Relaxed surfaces of Al23B50 (P-1)

Miller indices refer to the conventional cell with roughly a = 6.1 Å, b = 10.2 Å, c = 10.2 Å, alpha = 95.8°, beta = 96.8°, gamma = 95.7°. A slab's termination, or an adsorbate's site, needn't be the most stable one. Unless it was free, the lattice is the bulk crystal's, which may come from another functional.

A (11-1) slab (69 Al and 150 B atoms), relaxed in r2SCAN with the first 110 atoms held:
219
Lattice="11.2428 0 0 4.0964 11.6841 0 0 0 29.6506" pbc="T T F"
B 11.326 0.797 11.318
Al 4.605 2.773 11.346
B 8.943 4.69 11.315
Al 6.516 0.609 11.525
B 10.938 2.468 11.497
B 6.173 10.261 11.502
B 1.671 0.237 11.699
B 8.15 8.031 11.695
Al 12.64 9.914 11.71
B 10.139 5.808 11.881
B 7.753 9.7 11.889
B 12.114 3.577 12.079
Al 5.303 5.523 12.081
B 9.735 7.469 12.083
B 2.853 1.346 12.274
B 11.71 5.238 12.281
Al 9.209 1.131 12.453
B 2.457 3.015 12.467
B 8.936 10.809 12.463
Al 4.09 10.437 12.638
B 4.433 0.785 12.66
B 10.911 8.577 12.666
B 12.906 6.355 12.847
Al 6.002 8.273 12.816
B 10.523 10.249 12.844
Al 8.05 5.983 13.011
B 12.507 8.022 13.032
B 3.638 4.118 13.058
B 5.635 1.902 13.224
Al 9.976 3.84 13.191
B 3.253 5.792 13.227
Al 0.8 1.605 13.411
B 5.236 3.571 13.415
B 11.714 11.351 13.422
B 7.223 1.34 13.604
B 13.702 9.133 13.601
Al 6.861 11.053 13.658
B 4.444 6.903 13.794
Al 8.856 8.838 13.797
B 13.299 10.803 13.805
B 6.426 4.68 13.984
Al 10.841 6.609 14.04
B 4.045 8.57 13.97
B 8.416 2.453 14.176
Al 1.585 4.422 14.169
B 6.028 6.347 14.198
B 10.396 0.229 14.351
Al 3.597 2.165 14.362
B 8.016 4.121 14.351
B 10.008 1.894 14.561
B 5.242 9.686 14.561
Al 9.662 11.642 14.55
B 7.23 7.46 14.714
Al 11.673 9.385 14.744
B 4.842 11.354 14.737
B 9.213 5.237 14.942
Al 13.66 7.198 14.872
B 6.832 9.127 14.928
B 11.202 3.004 15.107
Al 4.402 4.969 15.115
B 8.814 6.905 15.118
B 1.938 0.783 15.308
Al 6.397 2.754 15.254
B 10.799 4.674 15.311
Al 8.362 0.518 15.501
B 1.544 2.457 15.49
B 8.022 10.236 15.498
B 3.527 0.221 15.689
B 10.005 8.015 15.686
Al 14.525 9.967 15.721
B 11.994 5.785 15.88
Al 5.208 7.824 15.901
B 9.62 9.689 15.854
B 2.735 3.558 16.068
Al 7.256 5.534 16.096
B 11.595 7.452 16.065
B 2.347 5.23 16.247
B 4.728 1.338 16.252
Al 9.168 3.37 16.275
B 4.322 2.998 16.449
B 10.801 10.792 16.445
Al 11.196 0.992 16.459
B 6.308 0.777 16.638
B 12.791 8.569 16.631
B 3.523 6.338 16.829
Al 7.955 8.284 16.831
B 12.387 10.23 16.833
B 5.505 4.107 17.024
B 3.119 7.999 17.031
B 7.491 1.886 17.213
Al 11.86 3.893 17.202
B 5.108 5.776 17.217
Al 2.645 1.514 17.387
B 7.085 3.546 17.41
B 13.563 11.339 17.415
B 9.078 1.326 17.594
B 4.315 9.117 17.597
Al 8.653 11.034 17.566
B 6.29 6.879 17.808
Al 10.702 8.744 17.761
B 3.916 10.784 17.782
Al 12.628 6.602 17.941
B 8.286 4.663 17.973
B 5.904 8.554 17.976
B 10.269 2.428 18.172
Al 3.451 4.366 18.161
B 7.888 6.333 18.164
B 1.014 0.21 18.351
Al 5.416 2.131 18.408
B 9.875 4.102 18.354
Al 9.886 7.148 7.087
Al 2.625 2.736 7.439
Al 12.531 7.751 7.835
Al 3.427 5.577 8.065
B 8.247 5.786 8.123
B 7.87 7.371 8.213
Al 5.384 3.26 8.325
B 10.206 3.548 8.282
B 9.828 5.181 8.282
B 0.949 1.382 8.498
B 11.797 3.014 8.492
B 7.058 10.873 8.594
B 2.527 0.793 8.664
B 9.005 8.597 8.67
Al 13.405 10.438 8.667
Al 4.034 8.244 8.843
B 11.018 6.347 8.882
B 8.589 10.256 8.869
B 1.809 4.174 8.986
Al 6.248 6.069 9
B 10.593 8.017 9.099
Al 10.116 1.618 9.235
Al 8.197 3.78 9.161
B 12.63 5.831 9.174
Al 6.739 8.883 9.214
B 3.774 1.922 9.251
Al 4.95 11.052 9.299
B 9.84 11.374 9.438
B 3.35 3.583 9.519
B 5.364 1.348 9.593
B 11.805 9.137 9.622
B 11.419 10.814 9.788
B 2.556 6.916 9.893
B 4.593 4.706 9.962
Al 11.004 4.438 10.142
Al 9.003 6.655 10.053
B 13.396 8.56 10.082
B 6.571 2.481 10.165
B 4.157 6.374 10.213
B 8.555 0.255 10.317
Al 1.747 2.201 10.4
B 6.152 4.137 10.444
Al 7.847 11.652 10.51
B 8.154 1.911 10.564
Al 9.769 9.464 10.649
B 14.626 9.707 10.557
B 5.375 7.49 10.717
B 14.226 11.367 10.786
B 4.992 9.151 10.907
B 7.348 5.244 10.959
Al 11.829 7.211 10.963
Al 2.546 5.05 11.136
B 6.964 6.929 11.115
B 9.341 3.019 11.153
B 11.855 1.881 18.524
B 7.104 9.667 18.503
B 9.094 7.448 18.679
B 6.704 11.331 18.702
Al 11.5 11.596 18.675
B 11.072 5.23 18.839
Al 13.473 9.398 18.834
Al 4.26 7.161 18.943
B 8.685 9.114 18.885
B 10.677 6.888 19.008
B 1.804 2.99 19.1
B 3.799 0.773 19.287
B 12.659 4.647 19.308
Al 6.242 4.919 19.251
Al 8.246 2.712 19.432
B 9.882 10.234 19.438
Al 10.184 0.457 19.549
B 3.403 2.437 19.472
Al 5.076 9.963 19.582
B 5.387 0.212 19.661
B 11.839 7.991 19.726
B 2.621 5.761 19.884
Al 7.043 7.706 19.895
B 11.445 9.669 19.891
B 4.627 3.562 20.022
Al 9.021 5.492 19.979
B 13.438 7.433 20.088
B 6.617 1.353 20.222
B 4.221 5.207 20.26
B 6.219 3.002 20.404
B 3.426 8.569 20.536
B 12.66 10.793 20.451
B 8.193 0.769 20.613
Al 1.83 1.088 20.593
Al 11.241 3.252 20.636
B 5.444 6.348 20.838
Al 9.776 8.397 20.818
B 14.236 10.218 20.82
Al 7.889 10.62 20.797
Al 11.774 6.053 20.883
B 5.045 8.019 20.916
B 7.462 4.16 21.003
B 9.47 1.906 21.159
B 7.055 5.784 21.207
B 4.246 11.359 21.348
B 11.016 1.303 21.419
B 9.055 3.548 21.351
B 6.238 9.167 21.506
B 5.845 10.811 21.533
B 7.841 8.664 21.748
B 10.212 4.803 21.776
B 8.248 7.057 21.77
B 9.718 6.283 21.94
Al 3.491 6.748 21.938
Al 4.22 9.37 22.482
